Computed properties of Ba3Be3As2PH3 (R3)

This crystal was built from BaBePH (P3m1; itself a constructed crystal) by replacing 66.7% of the P by As in an ordered pattern.

How was it computed?
Structure relaxed by HSE06 in the program VASP. Relaxed separately: r2SCAN (VASP) and the machine-learned potential SevenNet-l3i5.

Computing times, on virtual CPUs of a shared Intel Xeon server
Method | k-points | One run
HSE06 (VASP) | 2×2×2 | 5.3 min on 1 CPU
r2SCAN (VASP) | 4×4×4 | 4.6 min on 1 CPU
revTPSS (VASP) | 4×4×4 | 2.7 min on 2 CPUs
SevenNet-l3i5 | n/a | under 1 s on 1 CPU
One run is the wall time to compute the 12-atom cell from scratch, at fixed geometry with those k-points, plus any analysis of its bands, orbitals and charges, which differs between methods. Semilocal runs correct the energies, forces and stresses of HSE06 (VASP) for a coarse k-mesh, and a single run's time leaves them out.

The formation energy's elemental references include orthorhombic P. The HSE06 k-mesh is coarse, which can put its gap about 0.1 eV off.

What does the calculation predict?
Property | HSE06 | r2SCAN | SevenNet-l3i5
Band gap (eV) | 2.13 | 1.77 | n/a
Formation energy (eV/atom) | −0.789 | −0.825 | −0.656
Volume per atom (Å³) | 17.88 | 18.15 | 18.75
Bulk modulus (GPa) | 59 | 58 | 61
Harmonic-mean electron mass (m_e) | n/a | 0.814 | n/a

In HSE06 the gap is indirect; the conduction edge is mainly Be p and Ba d.

What is known of its stability?
At 0 K, PBEsol in the program GPAW finds no imaginary vibration at the zone centre.

Where are the atoms?
The crystal is trigonal (R3). Its primitive cell in POSCAR format:
Ba3Be3As2PH3
1.0
-2.037 -3.5281 4.9752
4.0739 0 4.9752
-2.037 3.5281 4.9752
H Be As P Ba
3 3 2 1 3
Direct
0.7237 0.0487 0.3841
0.0507 0.3903 0.7154
0.3821 0.7174 0.057
0.8272 0.1392 0.4817
0.1484 0.4939 0.8059
0.4726 0.8151 0.1605
0.8442 0.5109 0.1776
0.5098 0.1765 0.8432
0.1767 0.8434 0.5101
0.0034 0.0039 0.9982
0.3372 0.3315 0.3367
0.6648 0.6701 0.6706